Relaxed structures from a DFT study of F on C's site next to a vacancy of C in SiC (P63mc)

They can include metastable forms and reference structures, such as a clean host or a free molecule. Learned potentials proposed many of the starting structures, and made any amorphous part.

A periodic cell (C198FSi200, charge +1), relaxed in HSE06:
399
Lattice="15.3642 0 0 -7.6821 13.3058 0 0 0 20.1129" pbc="T T T"
Si 12.287 0.003 -0.001
Si 7.676 2.665 -0.001
Si 6.167 10.643 0.011
Si -7.67 13.289 0.011
C -4.581 7.939 1.788
Si -4.629 9.769 1.833
C -3.02 10.642 1.788
C 9.191 0.008 1.884
C 12.246 0.026 1.886
C 15.297 0.033 1.895
C 1.525 2.649 1.886
C 4.586 2.64 1.885
C 7.664 2.671 1.888
C 10.734 2.681 1.884
C 13.811 2.672 1.886
C -3.072 5.327 1.878
C 0.004 5.317 1.882
C 3.074 5.322 1.884
C 6.153 5.354 1.885
C 9.211 5.359 1.885
C -1.524 7.976 1.87
C 1.543 7.983 1.882
C 4.614 8 1.886
C 7.733 8.115 1.885
C -0.003 10.642 1.878
C 3.055 10.654 1.886
C 6.084 10.687 1.895
C -4.698 13.196 1.885
C -1.572 13.294 1.885
Si 3.036 1.727 2.512
Si -0.024 1.792 2.519
Si 6.128 1.766 2.51
Si 9.201 1.784 2.512
Si 12.267 1.796 2.514
Si -1.541 4.442 2.51
Si 1.539 4.429 2.512
Si 4.606 4.437 2.512
Si 7.68 4.454 2.51
Si 10.746 4.457 2.508
Si -3.061 7.104 2.49
Si 0.01 7.091 2.507
Si 3.08 7.097 2.512
Si 6.168 7.152 2.512
Si 9.237 7.153 2.495
Si -1.537 9.744 2.49
Si 1.529 9.758 2.51
Si 4.582 9.77 2.519
Si -3.112 12.375 2.495
Si -0.023 12.416 2.508
Si 3.042 12.429 2.514
Si 6.081 12.456 2.517
Si 7.648 9.952 2.561
Si -6.331 12.352 2.561
F -5.203 10.101 3.322
C -0.015 1.786 4.412
C 3.062 1.754 4.404
C 6.128 1.758 4.403
C 9.206 1.782 4.404
C 12.274 1.789 4.407
C -1.543 4.448 4.404
C 1.538 4.43 4.405
C 4.61 4.435 4.403
C 7.687 4.458 4.403
C 10.749 4.455 4.402
C -3.069 7.123 4.393
C 0.008 7.092 4.402
C 3.078 7.098 4.405
C 6.158 7.116 4.404
C 9.258 7.183 4.401
C -1.557 9.741 4.393
C 1.522 9.757 4.404
C 4.591 9.765 4.412
C 7.656 9.787 4.447
C -3.128 12.342 4.401
C -6.184 12.427 4.447
C -0.02 12.414 4.402
C 3.051 12.426 4.407
C 6.116 12.436 4.414
Si 9.198 0.007 5.027
Si 12.261 0.017 5.034
Si 1.531 2.659 5.03
Si 4.6 2.656 5.023
Si 7.672 2.667 5.024
Si 10.739 2.676 5.027
Si 13.81 2.674 5.032
Si -3.081 5.334 5.027
Si 0.002 5.32 5.027
Si 3.073 5.322 5.027
Si 6.145 5.333 5.023
Si 9.23 5.359 5.026
Si -1.521 7.975 5.025
Si 1.539 7.983 5.027
Si 4.609 7.99 5.03
Si 7.684 8.002 5.038
Si -0.014 10.646 5.027
Si 3.052 10.654 5.032
Si -4.624 13.295 5.038
Si -1.562 13.277 5.026
Si 15.317 0.027 5.055
Si -4.552 8.025 5.107
Si -3.08 10.575 5.107
Si 6.099 10.672 5.055
Si 9.067 10.732 5.148
C 9.205 0.004 6.912
C 12.276 0.009 6.919
C 15.346 0.008 6.932
C 1.531 2.66 6.914
C 4.601 2.661 6.909
C 7.672 2.667 6.908
C 10.745 2.671 6.912
C 13.818 2.668 6.916
C -3.077 5.331 6.913
C -0.001 5.323 6.912
C 3.071 5.323 6.912
C 6.142 5.33 6.909
C 9.216 5.338 6.91
C -1.537 7.984 6.914
C 1.536 7.984 6.912
C 4.608 7.989 6.914
C 7.683 7.994 6.92
C -0.009 10.644 6.913
C 3.063 10.65 6.916
C 6.13 10.657 6.932
C -4.618 13.3 6.92
C -1.551 13.3 6.91
C -4.603 7.987 6.963
C -3.073 10.638 6.963
C 9.215 10.647 6.966
Si 4.603 0.89 7.546
Si 7.671 0.891 7.539
Si 10.74 0.896 7.545
Si -0.005 3.55 7.545
Si 3.068 3.55 7.543
Si 6.138 3.553 7.538
Si 9.209 3.556 7.538
Si 12.283 3.554 7.544
Si -1.535 6.209 7.545
Si 1.536 6.21 7.543
Si 4.606 6.213 7.543
Si 7.677 6.214 7.546
Si 0.001 8.87 7.545
Si 3.069 8.874 7.545
Si 1.528 11.536 7.544
Si 1.529 0.891 7.552
Si 13.809 0.898 7.555
Si 10.754 6.204 7.559
Si -3.061 8.864 7.583
Si 6.138 8.875 7.552
Si 9.213 8.86 7.576
Si -4.603 11.541 7.576
Si -1.532 11.536 7.559
Si 4.59 11.543 7.555
Si 7.651 11.55 7.576
C 1.533 0.887 9.439
C 4.606 0.888 9.435
C 7.677 0.89 9.43
C 10.749 0.891 9.435
C 13.82 0.89 9.442
C -0.003 3.548 9.434
C 3.07 3.549 9.433
C 12.288 3.55 9.434
C 6.141 3.551 9.429
C 9.214 3.552 9.43
C -1.536 6.209 9.434
C 1.536 6.21 9.433
C 4.607 6.212 9.433
C 7.68 6.212 9.435
C 10.754 6.206 9.444
C 0.001 8.871 9.434
C 3.072 8.873 9.434
C 6.144 8.874 9.439
C -1.534 11.534 9.444
C 1.534 11.534 9.434
C 4.603 11.537 9.442
C -3.068 8.868 9.457
C 9.218 8.871 9.452
C -4.61 11.532 9.452
C 7.677 11.535 9.452
Si 3.071 0.005 10.064
Si 6.145 0.004 10.059
Si 9.214 0.003 10.056
Si 12.284 0.004 10.063
Si 15.359 0.007 10.066
Si 1.534 2.663 10.058
Si 4.607 2.664 10.055
Si 7.678 2.664 10.052
Si 10.75 2.664 10.056
Si 13.825 2.664 10.06
Si -3.072 5.32 10.06
Si 0.001 5.322 10.056
Si 3.072 5.323 10.056
Si 6.142 5.323 10.055
Si 9.215 5.321 10.059
Si -4.607 7.979 10.068
Si -1.529 7.979 10.064
Si 1.538 7.983 10.056
Si 4.606 7.985 10.058
Si 7.677 7.983 10.064
Si -6.148 10.646 10.07
Si -3.068 10.645 10.068
Si 0.003 10.645 10.06
Si 3.069 10.646 10.06
Si 6.137 10.646 10.066
C -0.001 0 11.947
C 3.073 0.001 11.944
C 6.147 0.002 11.941
C 9.219 0.001 11.94
C 12.291 0.001 11.946
C -1.535 2.66 11.944
C 1.536 2.66 11.942
C 4.61 2.662 11.939
C 7.682 2.661 11.937
C 10.755 2.661 11.94
C -3.069 5.319 11.942
C 0.003 5.32 11.94
C 3.074 5.322 11.941
C 6.145 5.321 11.939
C 9.218 5.32 11.941
C -4.607 7.98 11.946
C -1.53 7.98 11.943
C 1.54 7.982 11.94
C 4.61 7.985 11.942
C 7.681 7.983 11.944
C -6.145 10.644 11.948
C -3.069 10.644 11.946
C 0.005 10.644 11.942
C 3.075 10.645 11.944
C 6.145 10.645 11.947
Si 0.001 1.773 12.576
Si 3.074 1.777 12.569
Si 6.147 1.776 12.568
Si 9.218 1.774 12.569
Si 12.291 1.775 12.573
Si -1.532 4.432 12.57
Si 1.539 4.434 12.571
Si 4.61 4.435 12.57
Si 7.681 4.434 12.568
Si 10.756 4.434 12.569
Si -3.066 7.092 12.567
Si 0.007 7.093 12.57
Si 3.076 7.095 12.571
Si 6.144 7.094 12.569
Si 9.219 7.093 12.569
Si -4.606 9.756 12.569
Si -1.529 9.754 12.567
Si 1.541 9.755 12.57
Si 4.611 9.757 12.576
Si 7.681 9.757 12.573
Si -6.145 12.42 12.573
Si -3.07 12.42 12.569
Si 0.002 12.419 12.569
Si 3.072 12.419 12.573
Si 6.145 12.419 12.577
C 0.005 1.767 14.469
C 3.077 1.777 14.457
C 6.148 1.775 14.458
C 9.22 1.773 14.461
C 12.294 1.772 14.464
C -1.528 4.428 14.459
C 1.542 4.431 14.462
C 4.613 4.433 14.462
C 7.682 4.433 14.458
C 10.758 4.433 14.459
C -3.062 7.089 14.453
C 0.01 7.091 14.459
C 3.079 7.094 14.462
C 6.146 7.092 14.457
C 9.221 7.092 14.456
C -4.602 9.753 14.455
C -1.524 9.752 14.453
C 1.547 9.754 14.459
C 4.618 9.758 14.469
C 7.686 9.755 14.46
C -6.142 12.417 14.46
C -3.068 12.419 14.456
C 0.004 12.418 14.459
C 3.076 12.418 14.464
C 6.149 12.417 14.469
Si 3.078 0.004 15.071
Si 6.15 0.002 15.075
Si 9.221 0 15.082
Si -1.532 2.655 15.085
Si 1.541 2.658 15.084
Si 4.613 2.66 15.082
Si 7.684 2.66 15.082
Si 10.757 2.659 15.082
Si -3.064 5.314 15.073
Si 0.007 5.317 15.081
Si 3.078 5.32 15.083
Si 6.148 5.32 15.082
Si 9.219 5.318 15.075
Si -4.599 7.975 15.063
Si -1.525 7.977 15.072
Si 1.545 7.98 15.081
Si 4.614 7.981 15.084
Si 7.681 7.978 15.071
Si -6.14 10.641 15.072
Si -3.06 10.641 15.063
Si 0.012 10.641 15.073
Si 3.081 10.644 15.085
Si 6.156 10.645 15.093
Si -7.677 13.297 15.093
Si 4.612 13.304 15.086
C 3.078 0.005 16.949
C -4.593 7.966 16.942
C 7.68 7.977 16.949
C -3.049 10.64 16.942
C 6.15 0.004 16.959
C 9.222 0 16.969
C -1.529 2.65 16.971
C 1.541 2.655 16.971
C 4.613 2.659 16.971
C 7.683 2.661 16.969
C 10.757 2.659 16.969
C -3.059 5.308 16.955
C 0.009 5.315 16.967
C 3.079 5.319 16.97
C 6.15 5.321 16.971
C 9.217 5.316 16.959
C -1.521 7.975 16.956
C 1.547 7.98 16.967
C 4.617 7.982 16.971
C -6.127 10.634 16.954
C 0.019 10.64 16.955
C 3.086 10.644 16.971
C 6.166 10.646 16.988
C -7.672 13.288 16.988
C 4.614 13.303 16.973
Si 9.228 8.848 17.546
Si -4.585 11.535 17.546
Si 1.543 0.881 17.597
Si 4.61 0.884 17.594
Si 7.684 0.888 17.596
Si 10.757 0.886 17.597
Si 13.835 0.876 17.603
Si 0.005 3.541 17.597
Si 3.076 3.545 17.598
Si 6.147 3.548 17.599
Si 9.219 3.546 17.596
Si 12.298 3.537 17.593
Si -1.528 6.201 17.587
Si 1.543 6.206 17.595
Si 4.614 6.208 17.598
Si 7.686 6.21 17.594
Si 10.765 6.185 17.564
Si -3.058 8.862 17.561
Si 0.012 8.867 17.587
Si 3.082 8.87 17.597
Si 6.154 8.868 17.597
Si -1.51 11.535 17.564
Si 1.549 11.531 17.593
Si 4.622 11.531 17.603
Si 7.719 11.51 17.627
C 10.771 6.156 19.446
C 9.242 8.807 19.409
C -4.543 11.543 19.409
C -1.482 11.545 19.446
C 1.538 0.877 19.492
C 4.602 0.88 19.494
C 7.679 0.891 19.491
C 10.752 0.889 19.49
C 13.837 0.867 19.495
C 0.003 3.54 19.49
C 3.072 3.545 19.491
C 9.213 3.549 19.491
C 12.299 3.531 19.487
C 6.141 3.551 19.495
C -1.529 6.2 19.481
C 1.541 6.207 19.489
C 4.612 6.212 19.491
C 7.685 6.219 19.494
C -3.057 8.861 19.451
C 0.012 8.868 19.481
C 3.082 8.872 19.49
C 6.156 8.874 19.492
C 1.555 11.534 19.487
C 4.631 11.534 19.495
C 7.769 11.482 19.567
Si 10.775 7.911 20.01
Si -3 10.664 20.01
Si 6.145 0 20.104
Si 9.215 0.003 20.109
Si 13.833 2.649 20.111
Si 1.537 2.653 20.11
Si 4.604 2.656 20.11
Si 10.751 2.663 20.109
Si -3.059 5.303 20.1
Si 0.007 5.315 20.107
Si 3.076 5.32 20.109
Si 6.148 5.329 20.11
Si 9.218 5.323 20.104
Si -1.522 7.975 20.092
Si 1.546 7.981 20.107
Si 4.617 7.987 20.11
Si 7.7 8.004 20.098
Si -5.97 10.543 20.078
Si 0.024 10.643 20.1
Si 3.086 10.647 20.111
Si -4.618 13.281 20.098

A periodic cell (C198FSi200, net moment 1 μB), relaxed in HSE06:
399
Lattice="15.3642 0 0 -7.6821 13.3058 0 0 0 20.1129" pbc="T T T"
Si 9.224 0.018 0.001
Si 12.29 0.016 0.001
Si -1.545 2.684 0.006
Si 7.69 2.693 0
Si 10.756 2.692 0.011
Si -0.004 5.335 0.005
Si 3.069 5.33 0.001
Si 6.142 5.335 0.003
Si -3.086 5.38 0.034
Si 9.223 5.377 0.022
Si -1.532 8 0.014
Si 1.538 7.991 0.003
Si 4.599 7.992 0
Si -4.659 8.139 0.036
Si 3.074 10.655 -0.002
F -3.165 11.095 1.561
C 9.247 10.534 1.848
C 3.056 0.009 1.861
C 6.164 0.02 1.87
C 9.223 0.012 1.887
C 12.294 0.011 1.886
C -1.537 2.669 1.89
C 1.531 2.657 1.88
C 4.605 2.656 1.883
C 7.693 2.684 1.886
C 10.757 2.691 1.897
C 0.011 5.306 1.89
C 3.07 5.316 1.888
C 6.135 5.317 1.889
C -3.085 5.389 1.918
C 9.227 5.377 1.907
C -1.471 7.937 1.89
C 1.549 7.981 1.888
C 4.584 7.982 1.885
C 7.595 7.97 1.88
C 6.138 10.645 1.879
C 0.032 10.656 1.881
C 3.084 10.651 1.883
C -7.662 13.276 1.881
Si -4.76 8.913 2.326
Si 0.003 1.756 2.513
Si 3.056 1.783 2.51
Si 6.159 1.804 2.515
Si 9.228 1.79 2.519
Si 12.291 1.785 2.518
Si 1.537 4.423 2.517
Si 4.605 4.431 2.516
Si -1.545 4.456 2.528
Si 7.688 4.462 2.525
Si 10.757 4.478 2.536
Si 0.037 7.066 2.525
Si 3.071 7.091 2.518
Si 6.106 7.091 2.516
Si 7.679 9.736 2.492
Si 1.566 9.752 2.519
Si 4.613 9.754 2.513
Si -6.12 12.318 2.496
Si 0.016 12.422 2.52
Si 3.081 12.423 2.515
Si 6.149 12.411 2.508
Si -3.077 12.608 2.517
Si -3.059 7.204 2.624
Si 9.135 7.154 2.597
Si -1.331 9.617 2.603
C -4.602 9.639 4.323
C -3.07 12.368 4.35
C 0.008 1.748 4.404
C 3.075 1.747 4.399
C 6.144 1.753 4.403
C 9.221 1.767 4.41
C 12.294 1.765 4.41
C -1.527 4.414 4.418
C 1.542 4.414 4.409
C 4.607 4.417 4.408
C 7.675 4.416 4.415
C 10.756 4.432 4.428
C 0.018 7.073 4.418
C 3.074 7.082 4.41
C 6.132 7.08 4.411
C -1.497 9.715 4.44
C 1.549 9.747 4.409
C 4.612 9.746 4.406
C 7.678 9.727 4.392
C -6.133 12.368 4.386
C 0.007 12.402 4.406
C 3.077 12.411 4.406
C 6.149 12.403 4.401
C 9.18 7.049 4.484
C -3.03 7.057 4.499
Si 1.538 2.64 5.027
Si 4.607 2.644 5.027
Si 7.681 2.646 5.032
Si 13.837 2.641 5.029
Si 10.759 2.655 5.034
Si 0.007 5.301 5.037
Si 3.073 5.308 5.03
Si 6.141 5.309 5.032
Si 1.545 7.97 5.036
Si 4.607 7.972 5.032
Si 7.666 7.962 5.05
Si -3.098 10.559 4.954
Si 0.023 10.63 5.048
Si 3.084 10.636 5.03
Si 6.155 10.626 5.02
Si 9.25 10.57 4.971
Si -4.618 13.269 5.009
Si -1.53 13.279 5.017
Si 1.545 13.299 5.029
Si 4.617 13.295 5.026
Si 7.695 13.272 5.013
Si -3.057 5.295 5.06
Si 9.206 5.294 5.061
Si -1.51 7.94 5.079
Si 10.755 7.931 5.057
C 1.54 2.644 6.912
C 4.609 2.646 6.911
C 7.68 2.645 6.917
C 10.757 2.646 6.921
C 13.834 2.643 6.916
C 0.005 5.306 6.923
C 3.074 5.31 6.916
C 6.144 5.309 6.918
C 9.217 5.295 6.942
C 12.296 5.295 6.942
C -1.521 7.967 6.95
C 1.541 7.973 6.921
C 4.608 7.973 6.919
C 7.672 7.971 6.932
C 10.755 7.952 6.941
C -3.075 10.617 6.87
C 0.009 10.634 6.924
C 3.077 10.636 6.916
C 6.149 10.63 6.909
C 9.228 10.613 6.884
C -4.603 13.281 6.894
C -1.541 13.285 6.899
C 1.539 13.295 6.914
C 4.614 13.294 6.912
C 7.691 13.284 6.902
Si 1.541 0.867 7.531
Si 4.608 0.87 7.532
Si 7.68 0.871 7.538
Si 10.759 0.875 7.544
Si 13.836 0.869 7.538
Si 0.004 3.532 7.545
Si 3.074 3.535 7.541
Si 6.145 3.535 7.543
Si 1.539 6.198 7.548
Si 4.61 6.199 7.545
Si -3.074 8.852 7.542
Si 3.076 8.862 7.547
Si 6.144 8.861 7.549
Si 9.22 8.851 7.544
Si -4.607 11.502 7.517
Si -1.544 11.509 7.525
Si 1.543 11.524 7.548
Si 4.616 11.521 7.54
Si 7.695 11.508 7.524
Si 9.219 3.528 7.556
Si 12.296 3.527 7.556
Si -1.533 6.189 7.561
Si 7.681 6.195 7.552
Si 10.756 6.184 7.562
Si 0.009 8.86 7.558
C 1.54 0.877 9.425
C 4.609 0.878 9.425
C 7.68 0.877 9.431
C 10.756 0.879 9.436
C 13.832 0.877 9.431
C 0.002 3.539 9.437
C 3.074 3.541 9.433
C 6.146 3.539 9.435
C 9.219 3.534 9.445
C 12.293 3.534 9.446
C -1.534 6.198 9.449
C 1.537 6.203 9.439
C 4.609 6.203 9.437
C 7.681 6.2 9.443
C -3.072 8.863 9.435
C 0.005 8.865 9.445
C 3.073 8.865 9.438
C 6.143 8.864 9.439
C 9.218 8.861 9.437
C -4.607 11.52 9.417
C -1.539 11.521 9.422
C 1.539 11.527 9.437
C 4.612 11.526 9.433
C 7.687 11.521 9.422
C 10.756 6.195 9.45
Si -3.074 10.637 10.049
Si 9.221 10.636 10.047
Si -4.608 13.294 10.043
Si -1.538 13.296 10.048
Si 7.685 13.295 10.046
Si 1.538 2.652 10.052
Si 4.609 2.653 10.051
Si 7.681 2.652 10.058
Si 10.756 2.651 10.064
Si 13.83 2.651 10.059
Si 0.002 5.313 10.061
Si 3.073 5.316 10.057
Si 6.145 5.315 10.058
Si 9.218 5.312 10.063
Si 12.292 5.311 10.066
Si -1.535 7.977 10.058
Si 1.539 7.978 10.06
Si 4.609 7.978 10.058
Si 7.681 7.977 10.056
Si 10.755 7.975 10.056
Si 0 10.64 10.054
Si 3.075 10.64 10.056
Si 6.148 10.639 10.051
Si 1.537 13.3 10.056
Si 4.612 13.299 10.054
C -0.001 0 11.934
C 3.073 -0.001 11.931
C 6.146 0 11.936
C 9.218 0.001 11.942
C 12.291 0.001 11.941
C -1.537 2.66 11.946
C 1.536 2.659 11.939
C 4.609 2.659 11.938
C 7.681 2.66 11.944
C 10.755 2.66 11.949
C 0 5.32 11.947
C 3.072 5.32 11.943
C 6.145 5.319 11.943
C 9.218 5.32 11.948
C -4.609 7.982 11.942
C -1.537 7.983 11.944
C 1.536 7.982 11.945
C 4.607 7.982 11.942
C 7.681 7.981 11.942
C -6.146 10.645 11.934
C -3.073 10.645 11.936
C -0.001 10.646 11.94
C 3.073 10.645 11.942
C 6.145 10.646 11.937
C 12.291 5.32 11.95
Si -0.001 1.774 12.568
Si 3.072 1.774 12.563
Si 6.145 1.775 12.567
Si 9.218 1.776 12.574
Si 12.291 1.775 12.574
Si -1.538 4.435 12.577
Si 1.536 4.434 12.571
Si 4.608 4.435 12.569
Si 7.682 4.436 12.575
Si 10.754 4.436 12.578
Si -3.074 7.096 12.572
Si 0 7.096 12.571
Si 3.072 7.096 12.571
Si 6.143 7.095 12.568
Si 9.218 7.097 12.571
Si -4.61 9.758 12.563
Si -1.537 9.759 12.566
Si 1.536 9.758 12.568
Si 4.609 9.758 12.568
Si 7.68 9.758 12.562
Si -6.147 12.421 12.559
Si -3.074 12.42 12.561
Si 0 12.421 12.567
Si 3.073 12.42 12.57
Si 6.145 12.42 12.566
C -6.149 12.43 14.449
C -0.004 1.783 14.461
C 3.071 1.784 14.455
C 6.146 1.784 14.46
C 9.218 1.782 14.467
C 12.289 1.782 14.467
C -1.541 4.444 14.47
C 1.533 4.442 14.463
C 4.607 4.441 14.461
C 7.683 4.445 14.468
C 10.753 4.444 14.471
C -3.075 7.105 14.464
C -0.002 7.102 14.463
C 3.069 7.101 14.463
C 6.14 7.1 14.457
C 9.217 7.105 14.462
C -4.611 9.768 14.454
C -1.538 9.766 14.46
C 1.536 9.763 14.46
C 4.606 9.762 14.459
C 7.677 9.763 14.452
C -3.074 12.43 14.454
C 0 12.427 14.46
C 3.072 12.425 14.462
C 6.142 12.426 14.459
Si -0.005 0.009 15.077
Si 3.068 0.013 15.067
Si 6.146 0.012 15.073
Si 9.219 0.009 15.083
Si 12.29 0.008 15.084
Si -1.541 2.67 15.089
Si 1.533 2.669 15.08
Si 4.607 2.67 15.079
Si 7.683 2.673 15.086
Si 10.754 2.672 15.091
Si -3.078 5.334 15.095
Si -0.004 5.33 15.087
Si 3.07 5.328 15.083
Si 6.143 5.33 15.084
Si 9.22 5.336 15.093
Si -4.611 7.994 15.079
Si -1.537 7.99 15.079
Si 1.534 7.989 15.083
Si 4.606 7.989 15.081
Si 7.674 7.989 15.073
Si -6.153 10.656 15.062
Si -3.075 10.656 15.068
Si 0.001 10.652 15.076
Si 3.072 10.651 15.081
Si 6.142 10.651 15.078
C 9.204 10.664 16.939
C -0.008 0.015 16.962
C 3.067 0.021 16.953
C 6.149 0.022 16.961
C 9.22 0.014 16.971
C 12.288 0.014 16.971
C -1.544 2.678 16.976
C 1.531 2.675 16.966
C 4.607 2.674 16.966
C 7.685 2.681 16.973
C 10.754 2.68 16.979
C -3.082 5.347 16.985
C -0.005 5.336 16.973
C 3.069 5.332 16.97
C 6.142 5.334 16.97
C 9.222 5.348 16.983
C -4.613 8.011 16.965
C -1.536 7.996 16.966
C 1.533 7.994 16.97
C 4.602 7.992 16.967
C 7.667 7.991 16.95
C -3.075 10.67 16.96
C 0.003 10.656 16.964
C 3.07 10.655 16.968
C 6.138 10.655 16.962
Si 1.526 0.903 17.588
Si 4.606 0.903 17.585
Si 7.688 0.909 17.594
Si 10.755 0.906 17.604
Si 13.823 0.903 17.601
Si -0.006 3.562 17.6
Si 3.068 3.56 17.596
Si 6.144 3.563 17.598
Si 9.221 3.575 17.61
Si 12.287 3.574 17.614
Si -1.541 6.224 17.607
Si 1.533 6.22 17.601
Si 4.605 6.22 17.599
Si 7.677 6.225 17.6
Si 10.752 6.251 17.628
Si -3.069 8.888 17.576
Si -0.001 8.881 17.598
Si 3.069 8.881 17.598
Si 6.138 8.881 17.594
Si 9.195 8.891 17.567
Si 1.539 11.546 17.597
Si 4.606 11.545 17.597
Si 7.671 11.546 17.588
Si -4.636 11.554 17.553
Si -1.523 11.557 17.565
C 9.161 8.907 19.422
C -4.64 11.558 19.447
C 1.526 0.902 19.479
C 4.607 0.9 19.48
C 7.691 0.914 19.488
C 10.755 0.912 19.497
C 13.823 0.908 19.493
C -0.006 3.563 19.491
C 3.068 3.557 19.489
C 6.143 3.56 19.491
C 9.224 3.59 19.504
C 12.285 3.592 19.509
C -1.54 6.235 19.499
C 1.533 6.219 19.493
C 4.603 6.218 19.492
C 7.673 6.225 19.491
C 10.752 6.297 19.54
C -3.053 8.923 19.479
C 0 8.885 19.493
C 3.066 8.882 19.488
C 6.127 8.883 19.484
C 1.535 11.549 19.49
C 4.603 11.548 19.487
C -1.52 11.568 19.472
C 7.668 11.551 19.475
Si -3.082 10.707 19.871
Si 3.06 0.024 20.084
Si 6.156 0.039 20.091
Si 15.357 0.006 20.109
Si 1.528 2.673 20.107
Si 4.606 2.676 20.108
Si 7.661 7.996 20.11
Si 9.187 10.639 20.104
Si 0.01 10.652 20.108
Si 6.138 10.655 20.108
